Relaxed point defects in CoWN2 (P63/mmc)

Each is one defect in a periodic cell, named by the atoms that it adds and removes. Nearby atoms may have rearranged, and its site needn't be the most stable one. Unless it was free, the lattice is the bulk crystal's, which may come from another functional.

One N vacancy (Co32N63W32, net moment 0.9 μB), relaxed in r2SCAN:
127
Lattice="5.7748 9.9563 0 0 19.9125 0 -11.5497 -9.9563 10.7418" pbc="T T T"
Co 1.361 2.517 0.035
Co 0.017 19.946 0.021
N -1.416 -0.81 1.392
N -1.419 4.142 1.386
N 1.463 4.153 1.392
N 0.005 6.646 1.393
N 2.893 6.651 1.394
N -1.43 9.144 1.393
N 1.466 9.141 1.393
N 0.003 11.629 1.395
N 2.909 11.633 1.385
N -1.421 14.119 1.395
N 1.463 14.118 1.393
N 0.005 16.605 1.394
N 2.891 16.607 1.393
N 1.448 19.11 1.396
N 2.872 21.593 1.394
W -2.861 0.018 2.677
W -1.423 2.497 2.663
W -2.873 4.987 2.678
W 0.013 4.975 2.677
W -1.434 7.479 2.679
W 1.456 7.478 2.68
W 0.013 9.968 2.681
W -1.432 12.458 2.682
W 1.458 12.457 2.678
W -2.871 14.947 2.68
W 0.015 14.945 2.682
W -1.431 17.433 2.68
W 1.453 17.434 2.68
W 0.01 19.917 2.667
W 2.887 19.932 2.679
W 1.459 22.423 2.672
N 0.008 21.583 3.941
N -2.868 1.678 3.965
N -1.421 4.146 3.968
N -2.882 6.649 3.966
N 0.004 6.646 3.964
N -1.428 9.142 3.965
N 1.468 9.143 3.965
N -2.892 11.63 3.976
N 0.007 11.628 3.968
N -1.423 14.117 3.97
N 1.467 14.115 3.967
N -2.884 16.608 3.968
N 0.005 16.607 3.97
N -1.415 19.103 3.97
N 1.458 19.101 3.974
N 1.463 24.065 3.972
Co -4.349 -2.48 5.367
Co -5.729 0.01 5.372
Co -4.345 2.495 5.372
Co -1.454 2.488 5.358
Co -5.734 4.982 5.369
Co -2.846 4.98 5.364
Co -4.35 7.477 5.366
Co -1.461 7.474 5.364
Co -5.727 9.974 5.361
Co -2.843 9.963 5.366
Co -4.355 12.439 5.362
Co -1.464 12.451 5.371
Co -5.734 14.931 5.367
Co -2.847 14.935 5.366
Co -1.458 17.434 5.367
Co -2.837 19.92 5.367
N -7.199 -4.147 6.763
N -5.77 -1.653 6.768
N -7.197 0.832 6.773
N -4.314 0.834 6.775
N -5.769 3.318 6.775
N -2.886 3.318 6.768
N -7.199 5.808 6.767
N -4.313 5.808 6.765
N -5.771 8.3 6.765
N -2.883 8.301 6.765
N -7.199 10.789 6.768
N -4.312 10.789 6.769
N -5.771 13.274 6.767
N -2.882 13.275 6.77
N -4.312 15.765 6.764
N -2.884 18.257 6.765
W -8.65 -4.975 8.051
W -7.208 -2.485 8.052
W -8.649 0.005 8.056
W -5.76 0.003 8.067
W -7.208 2.493 8.062
W -4.318 2.492 8.068
W -8.65 4.981 8.054
W -5.761 4.98 8.057
W -7.209 7.471 8.053
W -4.321 7.471 8.052
W -8.653 9.962 8.056
W -5.763 9.96 8.054
W -7.209 12.449 8.054
W -4.321 12.448 8.056
W -5.762 14.938 8.052
W -4.321 17.428 8.052
N -8.659 -1.658 9.34
N -8.66 3.32 9.344
N -7.2 5.81 9.342
N -4.31 5.81 9.338
N -8.661 8.299 9.341
N -5.772 8.298 9.34
N -7.201 10.79 9.343
N -4.313 10.788 9.342
N -8.658 13.281 9.342
N -5.772 13.278 9.341
N -7.198 15.766 9.339
N -4.312 15.767 9.339
N -5.774 18.253 9.342
N -7.197 0.836 9.356
N -5.775 3.314 9.359
N -4.318 20.75 9.362
Co -11.502 -4.971 10.739
Co -10.122 -2.483 10.738
Co -7.23 -2.481 10.739
Co -11.516 0.009 10.738
Co -8.634 0.002 10.74
Co -10.124 2.502 10.738
Co -7.223 2.467 10.733
Co -11.509 4.986 10.737
Co -8.622 4.995 10.739
Co -10.126 7.479 10.737
Co -7.235 7.477 10.737
Co -8.635 9.976 10.734
Co -7.246 12.457 10.739
Co -8.616 14.939 10.736
